Relaxed structures: Al on CdSe(10-10)

The contact is strained to fit the semiconductor's face, in one or more orientations, and the learned potential PET-MAD chose the terminations. DFT then relaxed each cell, with the semiconductor's middle held.

A periodic cell with two interfaces (Al47Cd21Se28), relaxed in r2SCAN:
96
Lattice="4.3461 7.0889 0 -4.3461 7.0889 0 0.7192 0.8177 36.9697" pbc="T T T"
Se 0 0.879 0.627
Cd 0 3.544 0.627
Se 0 7.968 0.627
Cd 0 10.633 0.627
Se 0 4.424 3.136
Cd 0 7.088 3.136
Cd 4.346 7.089 3.136
Se 0 11.513 3.136
Cd 2.173 3.544 4.391
Se -2.173 7.968 4.391
Se 2.173 7.968 4.391
Cd 2.173 10.633 4.391
Se -2.17 4.408 6.934
Se 2.162 4.441 6.9
Cd -2.08 7.077 6.869
Cd 1.952 7.093 6.875
Se -0.055 0.729 8.046
Cd 0.02 3.449 8.046
Cd -0.023 10.582 8.113
Se -0.058 7.989 8.187
Al 0.41 0.841 10.414
Se -2.061 6.398 10.507
Se 0.182 3.199 10.736
Se 1.401 6.456 10.922
Se -0.186 10.654 10.914
Al 2.053 4.277 11.849
Al 0.689 12.541 12.131
Al 3.134 7.352 12.346
Al -0.552 6.719 12.35
Al 1.916 3.406 14.377
Al 3.395 5.719 14.403
Al -2.35 5.783 14.449
Al 0.504 1.06 14.522
Al -0.941 3.39 14.511
Al -0.945 8.203 14.519
Al 1.916 8.159 14.518
Al 0.548 10.535 14.503
Al 0.48 5.721 14.606
Al -0.981 6.569 16.825
Al -1.017 11.275 16.821
Al 0.476 13.616 16.804
Al 0.483 4.184 16.911
Al 1.936 6.559 16.854
Al -2.443 8.913 16.903
Al 0.455 8.928 16.882
Al 3.398 8.914 16.854
Al 1.927 11.279 16.882
Al 0.475 1.076 19.21
Al -0.978 3.446 19.198
Al 1.933 3.458 19.205
Al -2.416 5.835 19.22
Al 0.475 5.828 19.211
Al 3.374 5.827 19.181
Al -0.956 8.175 19.248
Al 1.908 8.158 19.15
Al 0.472 10.529 19.183
Al 0.505 2.645 21.456
Al -0.905 5.12 21.536
Al 1.922 5.076 21.534
Al 1.883 9.666 21.482
Al 0.526 12.177 21.495
Al -2.277 7.438 21.634
Al 3.333 7.386 21.639
Al -0.954 9.815 21.703
Al 0.527 7.461 22.448
Al 2.09 11.167 23.602
Al 0.582 13.786 23.745
Al 0.492 4.22 23.764
Al 3.501 8.917 24.001
Al -2.404 8.963 23.995
Al 0.612 7.618 25.149
Se 0.606 11.962 25.304
Se 0.873 5.297 25.855
Se -1.272 8.704 26.137
Se 2.589 8.658 26.299
Cd -1.51 4.323 26.732
Se 2.945 5.043 28.645
Cd -1.499 7.878 28.79
Cd 2.9 7.6 28.975
Se -1.473 5.242 29.126
Se 0.688 1.692 30.023
Se 0.716 8.715 30.022
Cd 0.88 4.379 30.074
Cd 0.585 11.385 30.122
Se 0.719 5.242 32.578
Cd -3.627 7.906 32.578
Cd 0.719 7.906 32.578
Se 0.719 12.331 32.578
Cd -1.454 4.362 33.833
Se -1.454 8.786 33.833
Se 2.892 8.786 33.833
Cd -1.454 11.451 33.833
Se -1.454 5.242 36.342
Se 2.892 5.242 36.342
Cd -1.454 7.906 36.342
Cd 2.892 7.906 36.342

A periodic cell with two interfaces (Al86Cd36Se42), relaxed in r2SCAN:
164
Lattice="0 7.0889 0 -13.0384 0 0 5.3597 -2.1887 39.9596" pbc="T T T"
Se -8.692 0.879 0.627
Se -4.346 0.879 0.627
Se 0 0.879 0.627
Cd -8.692 3.544 0.627
Cd -4.346 3.544 0.627
Cd 0 3.544 0.627
Cd -8.692 0 3.137
Cd -4.346 0 3.137
Cd 0 0 3.137
Se -8.692 4.424 3.137
Se -4.346 4.424 3.137
Se 0 4.424 3.137
Se -10.865 0.879 4.391
Se -6.519 0.879 4.391
Se -2.173 0.879 4.391
Cd -10.865 3.544 4.391
Cd -6.519 3.544 4.391
Cd -2.173 3.544 4.391
Cd -10.825 -0.056 6.867
Cd -2.223 -0.057 6.875
Cd -6.49 -0.04 6.889
Se -10.841 4.385 6.921
Se -6.488 4.388 6.94
Se -2.216 4.376 6.952
Se 0.007 0.888 7.935
Se -8.669 0.849 8.123
Se -4.357 0.848 8.159
Cd -8.662 3.51 8.163
Cd -0.005 3.542 8.21
Cd -4.367 3.503 8.336
Cd -0.069 -0.085 10.384
Cd -8.747 -0.035 10.612
Cd -4.155 -0.084 10.661
Se 0.079 4.402 10.716
Se -8.784 4.373 10.806
Se -4.215 4.407 10.84
Se -2.039 1.306 11.419
Se -10.963 1.172 11.521
Al -10.936 3.663 11.765
Se -6.514 0.746 11.859
Al -5.043 4.063 13.101
Al -7.997 4.497 13.346
Al -1.48 0.987 13.775
Al -6.118 -0.628 13.994
Al 1.404 0.514 13.957
Al -6.94 2.096 14.013
Al -10.764 5.011 14.14
Al -0.503 5.595 14.185
Al -8.854 -0.115 14.328
Al -4.224 1.64 14.259
Al -9.681 2.502 14.263
Al 0.34 3.002 14.255
Al -2.4 3.59 14.282
Al -3.378 6.093 14.274
Al -0.189 0.039 16.445
Al -5.798 1.039 16.403
Al -10.448 -0.48 16.517
Al -2.961 0.546 16.531
Al 1.675 2.032 16.466
Al -1.131 2.536 16.545
Al -6.711 3.575 16.491
Al -9.476 4.091 16.453
Al 0.743 4.578 16.503
Al -4.863 5.593 16.539
Al -7.606 6.071 16.533
Al -8.541 1.54 16.551
Al -3.934 3.08 16.563
Al -2.056 5.097 16.559
Al 1.042 -0.96 18.831
Al -4.546 0.064 18.824
Al -7.312 0.558 18.833
Al 0.143 1.575 18.834
Al -2.687 2.087 18.849
Al -5.489 2.584 18.838
Al -8.268 3.094 18.822
Al 2.002 3.601 18.806
Al -0.792 4.106 18.824
Al -3.602 4.63 18.85
Al -9.193 5.621 18.826
Al -1.73 -0.449 18.856
Al -10.116 1.062 18.851
Al -6.401 5.12 18.864
Al 0.434 3.128 21.143
Al 2.293 5.136 21.146
Al -3.305 -0.918 21.16
Al -6.092 -0.416 21.187
Al -8.867 0.087 21.174
Al 1.379 0.588 21.175
Al -1.439 1.103 21.166
Al -4.24 1.612 21.163
Al -7.043 2.125 21.168
Al -9.808 2.61 21.199
Al -2.358 3.64 21.161
Al -5.159 4.141 21.175
Al -7.961 4.644 21.166
Al -0.507 5.661 21.174
Al 2.61 -0.398 23.441
Al -2.068 5.231 23.449
Al -7.663 -0.888 23.544
Al -0.201 0.144 23.467
Al -2.989 0.683 23.487
Al -5.823 1.167 23.458
Al 1.635 2.153 23.529
Al -1.138 2.658 23.509
Al -3.915 3.193 23.497
Al -6.747 3.715 23.468
Al -9.517 4.189 23.493
Al 0.736 4.68 23.456
Al -4.895 5.719 23.492
Al -8.558 1.653 23.573
Al 1.046 -0.91 25.748
Al -4.658 0.226 25.713
Al 2.912 1.029 25.723
Al -5.516 2.808 25.684
Al -0.883 4.234 25.72
Al -3.642 4.813 25.749
Al -1.75 -0.281 25.778
Al -8.254 3.33 25.945
Al 2.048 3.686 25.861
Al -7.427 0.607 26.028
Al 0.099 1.645 25.977
Al -2.745 2.205 26.045
Al -6.36 5.285 26.617
Al -9.28 -1.387 26.888
Se -7.708 2.017 28.139
Se 0.92 2.468 28.197
Al -3.306 4.96 28.32
Se -3.249 2.491 28.553
Se -5.484 -1.426 29.183
Se -1.245 -1.351 29.248
Se 2.844 -1.369 29.15
Cd 3.022 1.217 29.342
Cd -5.465 1.255 29.394
Cd -1.076 1.265 29.546
Cd 3.228 4.882 31.638
Se 3.194 2.218 31.795
Cd -5.523 4.84 31.799
Cd -1.144 4.91 31.766
Se -5.517 2.179 31.867
Se -1.117 2.242 31.983
Se 1.064 -1.357 33.02
Se -7.695 -1.347 33.023
Se -3.35 -1.35 33.041
Cd -7.713 1.314 33.076
Cd -3.325 1.305 33.089
Cd 1.083 1.293 33.099
Se -7.679 2.235 35.568
Se -3.333 2.235 35.568
Se 1.014 2.235 35.568
Cd -7.679 4.9 35.568
Cd -3.333 4.9 35.568
Cd 1.014 4.9 35.568
Se -5.506 -1.309 36.823
Se -1.16 -1.309 36.823
Se 3.187 -1.309 36.823
Cd -5.506 1.355 36.823
Cd -1.16 1.355 36.823
Cd 3.187 1.355 36.823
Se -5.506 2.235 39.332
Se -1.16 2.235 39.332
Se 3.187 2.235 39.332
Cd -5.506 4.9 39.332
Cd -1.16 4.9 39.332
Cd 3.187 4.9 39.332
